Relaxed structures: bilayer InTe

The layers stand free in vacuum.

One layer alone (2 In and 2 Te atoms), relaxed in r2SCAN+rVV10:
4
Lattice="4.3051 0 0 -2.1526 3.7284 0 0 0 29.16" pbc="T T F"
Te 2.153 1.243 16.263
In 0 2.486 17.646
In 0 2.486 20.424
Te 2.153 1.243 21.807
